Relaxed structures from a DFT study of perovskite SrHfO3; (001) film at -3% biaxial strain

They can include metastable forms, forms that only their symmetry keeps from distorting, and reference structures, such as a clean host or a free molecule. Many lattices were held, and may come from another functional. Learned potentials proposed many of the starting structures, and made any amorphous part.

A crystal, started in the perovskite structure (SrHfO3), relaxed in PBEsol while clamped as a (001) film:
{"group": "I4/mcm", "cell": {"a": 5.585, "c": 8.377}, "sites": [["Hf", "4c", 0, 0, 0], ["O", "4a", 0, 0, 0.25], ["O", "8h", 0.1843, 0.3157, 0], ["Sr", "4b", 0, 0.5, 0.25]]}

A crystal, started in the perovskite structure (SrHfO3), relaxed in r2SCAN+rVV10 while clamped as a (001) film:
{"group": "I4/mcm", "cell": {"a": 5.591, "c": 8.383}, "sites": [["Hf", "4c", 0, 0, 0], ["O", "4a", 0, 0, 0.25], ["O", "8h", 0.1863, 0.3137, 0], ["Sr", "4b", 0, 0.5, 0.25]]}

A crystal, started in the perovskite structure (SrHfO3), relaxed in LDA while clamped as a (001) film:
{"group": "I4/mcm", "cell": {"a": 5.538, "c": 8.315}, "sites": [["Hf", "4c", 0, 0, 0], ["O", "4a", 0, 0, 0.25], ["O", "8h", 0.1821, 0.3179, 0], ["Sr", "4b", 0, 0.5, 0.25]]}
